Relaxed structures from a DFT study of these cases:
- the reaction Zn* + F* + NH3(g) → Zn(NH2)* + HF(g) at a top Zn atom (originally bonded to 4 F and 1 O) on fluorinated wurtzite ZnO(10-10), with 11.9 F per nm²
- the reaction Zn(NH2)* + F* → Zn vacancy + ZnF(NH2)(g) at a top Zn atom (originally bonded to 4 F and 1 O) on fluorinated wurtzite ZnO(10-10), with 11.9 F per nm²
- the reaction Zn* + 2 F* → Zn vacancy + ZnF2(g) at a top Zn atom (originally bonded to 4 F and 1 O) on fluorinated wurtzite ZnO(10-10), with 11.9 F per nm²
- the reaction Zn* + 2 F* + NH3(g) → Zn vacancy + ZnF(NH2)(g) + HF(g) at a top Zn atom (originally bonded to 4 F and 1 O) on fluorinated wurtzite ZnO(10-10), with 11.9 F per nm²
- a top Zn atom (originally bonded to 4 F and 1 O) carrying 1 NH2 (the surface has 1 F fewer) on fluorinated wurtzite ZnO(10-10), with 11.9 F per nm²

They can include metastable forms and reference structures, such as a clean host or a free molecule. Learned potentials proposed many of the starting structures, and made any amorphous part.

A slab (31 F, 2 H, 1 N, 48 O and 64 Zn atoms), relaxed in r2SCAN+rVV10 with the first 72 atoms held:
146
Lattice="12.232 0 0 -5.4269 10.9622 0 0 0 32.5" pbc="T T F"
F 7.604 2.604 6
F 3.189 5.344 6
F -1.225 8.085 6
F 6.592 10.825 6
F 5.708 0.108 6.566
F 1.293 2.848 6.566
F 9.11 5.589 6.566
F 4.696 8.329 6.566
Zn 0.763 1.065 7.164
Zn 8.58 3.806 7.164
Zn 4.166 6.546 7.164
Zn -0.249 9.287 7.164
Zn 6.806 1.475 7.353
Zn 2.391 4.216 7.353
Zn -2.023 6.957 7.353
Zn 5.794 9.697 7.353
O 2.419 0.333 7.753
O 10.237 3.073 7.753
O 5.822 5.814 7.753
O 1.407 8.554 7.753
F 8.484 0.379 7.923
F 4.069 3.119 7.923
F -0.345 5.86 7.923
F 7.472 8.6 7.923
O 11.643 0.29 8.563
Zn 10.093 1.431 8.645
O 7.228 3.031 8.563
Zn 5.678 4.171 8.645
O 2.813 5.771 8.563
Zn 1.264 6.912 8.645
O -1.601 8.512 8.563
Zn -3.151 9.652 8.645
Zn 3.641 1.34 8.679
Zn -0.774 4.081 8.679
Zn 7.043 6.822 8.679
Zn 2.629 9.562 8.679
F 5.519 0.695 8.988
F 1.105 3.436 8.988
F 8.922 6.176 8.988
F 4.507 8.917 8.988
Zn 12.2 0.006 10.413
Zn 7.785 2.747 10.413
Zn 3.371 5.487 10.413
Zn -1.044 8.228 10.413
O 9.46 1.704 10.505
O 5.045 4.444 10.505
O 0.63 7.185 10.505
O -3.784 9.925 10.505
O 3.331 1.725 10.573
O -1.083 4.466 10.573
O 6.734 7.206 10.573
O 2.319 9.947 10.573
Zn 6.114 0.017 10.766
Zn 1.699 2.757 10.766
Zn -2.716 5.498 10.766
Zn 5.102 8.238 10.766
Zn 9.171 0.023 11.44
Zn 10.832 2.724 11.447
Zn 4.756 2.763 11.44
Zn 0.342 5.504 11.44
Zn 6.417 5.465 11.447
Zn -4.073 8.244 11.44
Zn 2.002 8.205 11.447
Zn -2.412 10.946 11.447
O 0.27 1.677 11.48
O 6.446 1.766 11.519
O 8.087 4.417 11.48
O 2.031 4.507 11.519
O -2.384 7.247 11.519
O 3.673 7.158 11.48
O -0.742 9.898 11.48
O 5.433 9.988 11.519
O 2.487 0.296 13.344
O 8.667 0.389 13.309
Zn 0.801 1.327 13.348
O 10.295 3.027 13.334
O 4.255 3.129 13.309
Zn 8.615 4.057 13.34
O 5.874 5.773 13.338
O -0.164 5.865 13.313
Zn 4.189 6.805 13.348
O 7.655 8.623 13.306
Zn -0.21 9.547 13.349
Zn 6.992 1.414 13.38
Zn 2.575 4.149 13.374
Zn -1.835 6.893 13.37
O 1.468 8.503 13.35
Zn 5.976 9.642 13.375
Zn 7.301 6.871 14.026
Zn 2.903 9.597 14.046
Zn 3.92 1.378 14.055
Zn -0.503 4.109 14.052
O 5.557 0.34 14.212
O 1.141 3.081 14.207
O 8.937 5.832 14.173
O 4.544 8.56 14.201
O 11.681 0.338 14.339
O 2.844 5.811 14.342
O -1.56 8.551 14.343
Zn 10 1.37 14.431
O 7.27 3.078 14.353
Zn 5.587 4.107 14.422
Zn 1.161 6.836 14.444
Zn -3.237 9.59 14.423
F 3.331 2.062 15.834
F -1.167 4.712 15.811
F 6.734 7.506 15.829
F 2.32 10.261 15.827
Zn 9.219 5.453 16.047
Zn 1.44 2.72 16.105
Zn 4.851 8.181 16.091
Zn 0.446 10.921 16.108
Zn 0.086 0.076 16.198
Zn 7.921 2.806 16.209
Zn 3.472 5.529 16.198
Zn -0.922 8.263 16.198
O 9.462 1.659 16.28
O 5.037 4.398 16.271
O 0.605 7.094 16.304
O -3.799 9.877 16.269
F 6.296 1.737 16.88
F 1.869 4.482 16.905
F -2.552 7.204 16.877
F 5.299 9.941 16.875
O 0.238 1.722 17.066
O 8.074 4.461 17.095
O 3.651 7.186 17.057
O -0.772 9.923 17.054
Zn 9.076 0.099 17.478
Zn 4.624 2.827 17.464
Zn 8.015 8.317 17.46
Zn 6.387 5.176 17.642
Zn 0.159 5.584 17.553
Zn -2.432 10.647 17.646
Zn 10.825 2.518 17.667
Zn 2.001 7.913 17.663
F 3.534 1.459 18.262
F 6.935 6.947 18.267
F 2.536 9.7 18.253
N -1.027 4.304 18.465
H -1.926 4.752 18.642
F 9.935 1.179 18.816
F 5.451 3.943 18.818
F -3.375 9.417 18.817
F 1.089 6.726 18.866
H -0.648 4.146 19.398

A slab (31 F, 2 H, 1 N, 48 O and 64 Zn atoms), relaxed in r2SCAN+rVV10 with the first 72 atoms held:
146
Lattice="12.232 0 0 -5.4269 10.9622 0 0 0 32.5" pbc="T T F"
F 7.604 2.604 6
F 3.189 5.344 6
F -1.225 8.085 6
F 6.592 10.825 6
F 5.708 0.108 6.566
F 1.293 2.848 6.566
F 9.11 5.589 6.566
F 4.696 8.329 6.566
Zn 0.763 1.065 7.164
Zn 8.58 3.806 7.164
Zn 4.166 6.546 7.164
Zn -0.249 9.287 7.164
Zn 6.806 1.475 7.353
Zn 2.391 4.216 7.353
Zn -2.023 6.957 7.353
Zn 5.794 9.697 7.353
O 2.419 0.333 7.753
O 10.237 3.073 7.753
O 5.822 5.814 7.753
O 1.407 8.554 7.753
F 8.484 0.379 7.923
F 4.069 3.119 7.923
F -0.345 5.86 7.923
F 7.472 8.6 7.923
O 11.643 0.29 8.563
Zn 10.093 1.431 8.645
O 7.228 3.031 8.563
Zn 5.678 4.171 8.645
O 2.813 5.771 8.563
Zn 1.264 6.912 8.645
O -1.601 8.512 8.563
Zn -3.151 9.652 8.645
Zn 3.641 1.34 8.679
Zn -0.774 4.081 8.679
Zn 7.043 6.822 8.679
Zn 2.629 9.562 8.679
F 5.519 0.695 8.988
F 1.105 3.436 8.988
F 8.922 6.176 8.988
F 4.507 8.917 8.988
Zn 12.2 0.006 10.413
Zn 7.785 2.747 10.413
Zn 3.371 5.487 10.413
Zn -1.044 8.228 10.413
O 9.46 1.704 10.505
O 5.045 4.444 10.505
O 0.63 7.185 10.505
O -3.784 9.925 10.505
O 3.331 1.725 10.573
O -1.083 4.466 10.573
O 6.734 7.206 10.573
O 2.319 9.947 10.573
Zn 6.114 0.017 10.766
Zn 1.699 2.757 10.766
Zn -2.716 5.498 10.766
Zn 5.102 8.238 10.766
Zn 9.171 0.023 11.44
Zn 10.832 2.724 11.447
Zn 4.756 2.763 11.44
Zn 0.342 5.504 11.44
Zn 6.417 5.465 11.447
Zn -4.073 8.244 11.44
Zn 2.002 8.205 11.447
Zn -2.412 10.946 11.447
O 0.27 1.677 11.48
O 6.446 1.766 11.519
O 8.087 4.417 11.48
O 2.031 4.507 11.519
O -2.384 7.247 11.519
O 3.673 7.158 11.48
O -0.742 9.898 11.48
O 5.433 9.988 11.519
O 2.48 0.296 13.343
O 8.665 0.389 13.306
Zn 0.797 1.331 13.348
O 10.301 3.038 13.343
O 4.249 3.127 13.307
Zn 8.616 4.07 13.348
O 5.888 5.778 13.341
O -0.167 5.87 13.303
Zn 4.203 6.809 13.346
O 1.47 8.518 13.337
O 7.651 8.608 13.31
Zn -0.214 9.548 13.347
Zn 6.985 1.406 13.376
Zn 2.571 4.147 13.374
Zn -1.841 6.892 13.377
Zn 5.973 9.627 13.377
Zn 3.914 1.377 14.055
Zn -0.503 4.126 14.059
Zn 7.323 6.855 14.059
Zn 2.9 9.599 14.051
O 5.549 0.339 14.217
O 1.134 3.085 14.216
O 8.96 5.819 14.22
O 4.537 8.561 14.219
O 11.677 0.333 14.334
O 7.262 3.073 14.332
O 2.85 5.813 14.33
O -1.567 8.558 14.336
Zn 9.999 1.368 14.414
Zn 5.585 4.109 14.413
Zn 1.168 6.848 14.422
Zn -3.244 9.588 14.419
F 3.312 2.051 15.835
F -1.078 4.782 15.848
F 6.717 7.523 15.837
F 2.317 10.293 15.823
Zn 1.425 2.721 16.112
Zn 9.277 5.435 16.117
Zn 4.826 8.182 16.114
Zn 0.433 10.915 16.112
Zn 0.084 0.058 16.184
Zn 7.896 2.799 16.186
Zn 3.466 5.541 16.181
Zn -0.896 8.267 16.179
O 9.445 1.657 16.263
O 5.019 4.396 16.257
O 0.628 7.118 16.255
O -3.8 9.87 16.27
F 6.279 1.738 16.881
F 1.868 4.477 16.924
F -2.531 7.213 16.89
F 5.281 9.953 16.878
O 0.239 1.701 17.072
O 8.034 4.455 17.053
O 3.647 7.172 17.094
O -0.776 9.917 17.07
Zn 9.035 0.094 17.455
Zn 4.606 2.833 17.452
Zn 0.19 5.598 17.549
Zn 8.024 8.303 17.46
Zn 10.799 2.417 17.646
Zn 6.372 5.179 17.634
Zn -2.44 10.646 17.638
Zn 2.004 7.847 17.783
F 3.528 1.458 18.261
F -0.952 4.182 18.268
F 6.926 6.947 18.268
F 2.537 9.695 18.254
F 9.845 1.202 18.822
F 5.392 3.978 18.812
F -3.355 9.399 18.818
N 0.898 6.765 18.988
H 0.175 7.295 19.465
H 1.405 6.276 19.718

A molecule (1 F, 2 H, 1 N and 1 Zn atoms), relaxed in r2SCAN+rVV10:
5
pbc="F F F"
Zn -0.534 0.728 -0.057
F -1.623 2.065 -0.086
N 0.686 -0.577 -0.14
H 1.158 -0.751 0.739
H 0.314 -1.465 -0.455
